Relaxed structures: amorphous Fe75P15Nb10

A learned potential made each cell by melting and quenching, and DFT then relaxed it at 0 K.

A cell of the glass, with its volume free (Fe73Nb10P14), relaxed in r2SCAN:
97
Lattice="10.6713 0 0 0 10.6713 0 0 0 10.6713" pbc="T T T"
Fe 8.794 5.678 0.077
Fe 6.471 0.99 0.397
Fe 4.196 1.795 0.361
Fe 4.481 7.379 0.391
Fe 1.919 8.463 0.353
Fe 8.769 10.636 0.42
Fe 1.667 2.881 0.512
Fe 8.526 2.604 0.699
Fe 8.719 8.039 1.06
Nb 6.348 9.21 1.225
Fe 2.244 0.298 1.255
Fe 10.413 4.335 1.289
Fe 4.985 5.126 1.261
Fe 6.851 6.539 1.274
Fe 0.255 6.814 1.274
Fe 0.023 9.414 1.391
P 7.491 4.433 1.644
Nb 10.425 1.487 1.963
Fe 3.884 8.943 2.035
Fe 3.42 3.23 2.179
Fe 5.962 2.888 2.361
Fe 4.758 0.703 2.458
Fe 7.478 1.111 2.497
Nb 2.719 6.276 2.594
Fe 9.006 5.952 2.663
P 1.189 3.511 2.849
Fe 5.211 7.115 2.923
Fe 1.643 8.471 2.905
Fe 8.747 9.883 2.894
Fe 8.949 3.435 3.083
Fe 7.618 7.803 3.243
P 4.608 4.672 3.514
Fe 10.094 8.033 3.48
P 2.84 10.29 3.52
Fe 0.555 10.461 3.722
Fe 6.842 5.179 3.788
Fe 0.349 5.467 3.81
Fe 5.903 9.417 3.827
Fe 2.394 1.732 3.862
P 9.073 1.045 4.183
Fe 4.686 2.525 4.431
Fe 2.51 4.353 4.605
Fe 3.668 8.499 4.598
Fe 6.593 0.896 4.745
Fe 7.595 3.027 5.013
Fe 4.097 6.288 5
Nb 0.121 2.6 5.053
P 9.244 4.651 5.09
Fe 6.514 7.161 5.148
Fe 4.239 0.211 5.213
Fe 9.022 6.904 5.348
Fe 7.946 9.394 5.301
Nb 1.363 7.41 5.481
Fe 10.256 9.767 5.747
Fe 1.887 0.14 5.889
Fe 5.252 4.304 5.889
P 5.397 8.869 6.22
Fe 2.819 2.634 6.301
Fe 8.589 1.093 6.4
Fe 0.629 5.021 6.531
Fe 7.551 5.288 6.519
P 4.909 1.652 6.758
Fe 3.11 5.276 6.898
Fe 3.378 7.857 6.994
Fe 5.42 6.656 7.083
Fe 9.282 3.461 7.225
P 10.228 7.842 7.249
Fe 6.584 10.584 7.164
Fe 6.775 2.766 7.294
Fe 7.68 8.054 7.354
P 0.869 2.924 7.514
Fe 10.666 0.946 7.602
Fe 3.83 10.23 7.564
P 5.99 4.792 8.092
Fe 9.288 5.951 8.069
Nb 1.373 9.389 8.137
Fe 9.183 9.839 8.074
Fe 4.324 3.221 8.308
Fe 1.473 6.635 8.282
Fe 5.281 8.624 8.658
Fe 2.131 4.165 8.79
Fe 5.421 0.994 8.98
Nb 8.201 1.446 8.965
Nb 2.465 1.451 9.008
Fe 4.167 5.864 9.075
P 3.177 7.962 9.247
P 8.658 3.96 9.297
Nb 6.922 6.844 9.47
Fe 7.212 9.614 9.486
Fe 10.528 2.524 9.725
Fe 0.183 5.093 9.668
Fe 10.034 8.012 9.74
Fe 0.382 0.157 10.07
Nb 6.28 3.589 10.209
Fe 3.901 10.02 10.321
P 3.637 3.946 10.471
Fe 2.323 5.998 10.656

A cell of the glass, with its volume free (Fe77Nb10P16), relaxed in r2SCAN:
103
Lattice="10.8711 0 0 0 10.8711 0 0 0 10.8711" pbc="T T T"
Fe 0.941 3.316 0.017
P 7.361 8.494 0.401
Fe 3.703 3.557 0.465
Fe 0.379 0.199 0.661
Fe 2.643 1.291 0.698
Fe 2.178 5.498 0.875
Fe 2.308 9.576 0.857
Fe 6.29 4.645 1.023
Fe 9.178 9.762 1.125
Fe 4.674 10.684 1.3
Fe 0.917 7.478 1.434
Fe 5.461 2.212 1.629
P 7.828 3.005 1.595
Fe 10.724 5.292 1.589
Fe 3.402 7.507 1.747
Fe 10.105 2.937 1.871
Fe 5.945 7.008 1.913
Fe 7.395 0.876 2.024
Nb 8.68 7.104 2.118
Fe 4.143 5.003 2.318
Fe 7.027 9.401 2.512
Nb 1.802 3.497 2.591
Fe 9.658 0.628 2.69
Fe 1.258 0.892 2.808
Fe 8.1 4.8 2.918
Fe 0.33 9.535 2.995
Fe 3.701 1.983 3.134
P 4.881 8.775 3.076
Fe 3.036 10.181 3.062
Fe 1.952 5.879 3.418
Fe 10.793 7.241 3.494
Fe 5.484 0.105 3.604
P 5.965 5.212 3.765
Fe 10.32 4.689 3.927
P 0.029 2.433 4.008
Fe 8.658 2.537 3.967
Fe 4.377 6.756 4.064
Fe 8.909 9.171 4.073
Nb 6.1 2.787 4.198
Fe 2.057 8.084 4.198
P 7.7 0.378 4.318
Fe 6.788 7.304 4.416
Fe 3.657 4.173 4.541
P 8.971 6.487 4.577
P 3.762 0.653 4.966
Fe 10.271 0.411 5.123
Fe 1.737 10.322 5.099
Fe 1.845 1.913 5.231
Fe 1.367 4.293 5.508
Fe 10.77 8.778 5.516
Fe 8.025 4.503 5.617
Nb 4.246 9.042 5.599
Fe 0.292 6.451 5.715
Fe 2.906 6.356 5.822
Fe 7.04 9.501 5.822
Fe 5.772 0.718 6.061
Fe 10.101 3.058 6.081
Fe 5.332 5.119 6.107
Fe 8.009 1.662 6.195
Fe 4.062 2.623 6.398
Fe 8.626 7.304 6.627
Fe 5.976 7.354 6.678
P 6.34 3.176 6.759
Fe 1.858 8.368 6.907
Fe 9.127 9.79 6.937
Fe 0.58 10.522 7.246
P 3.157 4.463 7.275
Nb 3.076 0.348 7.387
Fe 1.31 2.862 7.544
Fe 10.033 4.888 7.629
Fe 9.891 1.3 7.766
Fe 7.36 5.412 7.773
Fe 1.344 5.912 7.769
Fe 5.625 9.89 7.942
Fe 3.702 6.613 8.113
Fe 7.662 0.266 8.169
Fe 10.678 8.002 8.225
Fe 5.597 1.512 8.322
Fe 8.094 3.03 8.305
P 3.579 8.89 8.308
Fe 7.609 8.435 8.597
P 5.768 6.635 8.806
Nb 5.257 4.14 8.895
P 9.012 6.461 8.855
P 10.392 3.159 9.045
Fe 3.159 2.439 9.06
Fe 1.663 9.798 9.304
Fe 9.767 10.161 9.334
Fe 0.993 1.222 9.353
Fe 2.505 4.77 9.507
Fe 3.831 10.762 9.772
Fe 0.27 5.871 10.041
Fe 2.242 7.389 9.988
P 4.799 1.719 10.448
Nb 4.994 8.422 10.411
Fe 6.866 2.606 10.455
Fe 7.117 6.386 10.511
Nb 6.698 10.742 10.471
Nb 8.85 4.544 10.58
Fe 9.384 7.586 10.639
Nb 9.227 1.525 10.65
P 0.243 8.865 10.69
Fe 4.412 5.915 10.807

A cell of the glass, with its volume free (Fe73Nb10P14), relaxed in r2SCAN:
97
Lattice="10.6569 0 0 0 10.6569 0 0 0 10.6569" pbc="T T T"
Fe 2.71 10.449 0.038
Fe 0.696 6.362 0.171
Fe 1.037 3.782 0.3
Fe 0.434 0.834 0.356
Fe 8.887 6.802 0.667
Fe 5.194 9.034 0.73
P 2.324 1.898 0.813
Fe 7.329 4.477 0.851
Nb 3.694 5.837 1.048
Fe 6.215 6.699 1
Fe 4.48 1.311 1.09
P 5.194 3.592 1.23
Fe 9.292 2.484 1.336
Fe 6.851 1.776 1.455
P 7.184 10.198 1.47
Fe 1.006 9.327 1.634
Fe 9.784 4.79 1.939
P 3.341 9.236 1.909
Fe 9.234 8.928 1.973
P 1.478 5.175 2.114
Fe 2.142 7.44 2.404
Fe 0.924 2.66 2.467
Fe 3.163 3.54 2.469
Fe 10.298 0.501 2.576
Fe 7.728 6.108 2.695
Fe 2.371 0.571 2.834
Fe 10.499 6.911 2.854
Fe 6.952 8.489 2.868
Fe 5.234 10.426 2.928
Fe 4.792 7.607 2.983
Fe 5.485 4.923 3.085
Fe 7.421 3.547 3.312
Fe 5.081 2.252 3.386
P 9.604 2.966 3.494
Nb 8.05 0.653 3.743
Fe 3.288 5.822 3.812
P 8.753 7.637 4.084
Fe 2.94 9.158 4.176
Nb 0.1 9.297 4.41
Fe 2.608 2.29 4.539
Nb 0.884 4.54 4.466
Fe 8.898 5.187 4.626
P 1.605 7.091 4.601
Fe 0.284 1.543 4.689
P 4.001 0.49 4.758
Nb 6.354 6.623 4.904
Fe 5.644 9.316 5.046
Nb 4.138 4.154 5.443
Fe 6.133 1.685 5.45
Fe 8.816 2.738 5.516
Fe 4.04 7.374 5.633
Fe 6.781 4.013 5.74
Fe 10.321 6.859 5.913
Fe 8.4 8.422 6.1
Fe 9.496 0.269 6.163
P 7.323 10.426 6.217
Fe 1.838 8.461 6.337
Fe 1.388 0.363 6.457
Fe 1.542 3.209 6.496
Fe 3.526 1.671 6.743
Fe 2.234 5.771 6.651
Fe 3.838 9.832 6.722
Fe 9.996 4.65 6.899
Fe 7.894 6.136 6.897
P 10.366 2.174 7.146
Fe 10.445 9.018 7.287
Fe 5.023 5.779 7.468
Fe 5.417 2.949 7.598
Nb 6.189 8.316 7.611
Fe 5.734 0.403 7.653
Nb 7.929 1.911 7.888
Fe 3.326 3.813 7.982
P 7.081 4.407 8.047
Fe 3.404 7.703 7.96
Fe 8.299 9.825 8.346
Fe 0.931 7.057 8.379
Fe 9.039 7.429 8.519
Fe 1.939 9.727 8.521
Fe 10.37 0.353 8.587
Fe 1.065 4.463 8.642
Fe 1.703 1.897 8.828
Fe 3.951 1.18 9.084
P 4.324 9.51 9.114
Fe 2.93 5.788 9.271
Fe 7.115 6.283 9.364
Fe 10.125 2.509 9.456
Fe 5.311 4.787 9.715
Nb 9.305 4.873 9.697
Fe 4.968 7.271 9.737
Fe 6.331 0.025 9.933
Fe 5.878 2.418 9.887
Nb 10.458 8.86 10.109
P 8.035 2.686 10.228
Fe 3.45 3.389 10.283
Fe 2.57 8.045 10.391
Fe 7.547 8.544 10.4
Fe 8.731 0.368 10.602

A cell of the glass, with its volume free (Fe77Nb10P16), relaxed in r2SCAN:
103
Lattice="10.8714 0 0 0 10.8714 0 0 0 10.8714" pbc="T T T"
Nb 6.744 7.866 0.215
Fe 4.49 1.854 0.372
Fe 7.009 5.009 0.448
P 2.673 6.048 0.444
Fe 1.159 3.82 0.514
Fe 9.279 3.963 0.64
Fe 6.068 10.566 0.706
Fe 10.438 0.198 0.772
Fe 0.402 6.068 0.858
Fe 6.901 2.145 1.188
Fe 0.021 8.542 1.195
Fe 4.36 8.767 1.242
P 5.211 3.957 1.295
Fe 4.733 6.167 1.271
Nb 2.038 10.317 1.603
Fe 8.25 10.206 1.743
P 9.104 5.763 1.932
P 0.73 1.748 1.974
Fe 9.187 1.878 2.116
Fe 2.356 7.59 2.19
Fe 2.926 2.671 2.279
Fe 4.274 0.337 2.357
Fe 2.303 5.143 2.453
Fe 8.696 8.029 2.458
Fe 7.684 3.985 2.77
Fe 6.648 6.334 2.82
P 6.542 0.522 2.889
Fe 5.379 2.529 2.985
Nb 10.76 4.071 2.984
Fe 6.132 9.007 3.028
Fe 10.41 10.087 3.046
Fe 0.158 6.878 3.142
P 4.435 7.205 3.217
Fe 4.494 4.801 3.456
P 1.377 8.934 3.728
Fe 3.705 9.3 3.889
Fe 8.768 5.958 4.057
Nb 2.056 0.718 4.211
Nb 8.217 10.383 4.456
Fe 7.128 2.12 4.564
P 2.098 4.238 4.551
P 7.696 7.856 4.611
Fe 3.902 2.485 4.694
Fe 5.096 0.325 4.92
Fe 6.378 4.407 4.921
Nb 2.47 6.788 4.882
P 8.884 3.897 4.965
P 10.636 0.418 5.076
Fe 0.391 2.86 5.221
Fe 10.768 5.467 5.33
Fe 5.45 6.8 5.33
Nb 10.286 8.165 5.29
Fe 6.062 9.199 5.717
Fe 9.142 1.857 5.812
Fe 4.037 4.628 5.849
Fe 1.534 9.618 5.942
Fe 3.838 8.794 6.372
P 3.279 0.683 6.475
Nb 8.134 5.966 6.529
Fe 2.407 2.817 6.584
Fe 6.981 0.659 6.679
Fe 8.151 8.642 6.755
Fe 9.369 10.633 6.833
Fe 5.161 2.433 6.91
Fe 7.461 3.287 6.886
Fe 1.663 5.094 6.948
Fe 10.166 3.723 7.312
Fe 3.834 6.507 7.319
Fe 5.845 5.095 7.429
Nb 0.741 1.022 7.492
Fe 1.722 7.772 7.541
Fe 10.529 6.428 7.559
Fe 4.971 10.549 7.66
Fe 6.027 7.857 7.89
Fe 10.525 9.028 8.013
Fe 8.57 1.676 8.229
Fe 3.719 4.196 8.216
Fe 2.492 10.07 8.201
Fe 8.673 7.515 8.714
Fe 7.691 9.951 8.684
Fe 3.583 1.735 8.77
Fe 8.472 4.557 8.847
Fe 1.575 3.352 8.86
Fe 3.888 8.246 8.969
P 9.849 0.003 9.152
Fe 2.12 5.948 9.193
P 6.935 6.123 9.234
Fe 6.087 1.13 9.342
Fe 5.704 3.555 9.486
Fe 10.732 5.018 9.517
P 5.634 9.564 9.603
Fe 4.701 6.024 9.723
Fe 0.146 7.562 9.781
Nb 10.381 2.339 9.951
Fe 0.943 10.044 9.972
P 7.793 2.84 10.08
Fe 3.718 10.541 10.331
Fe 8.25 0.692 10.628
Fe 9.128 9.133 10.604
Fe 2.029 1.549 10.695
Fe 3.401 3.912 10.652
Fe 2.265 8.206 10.696
Fe 8.969 6.534 10.785
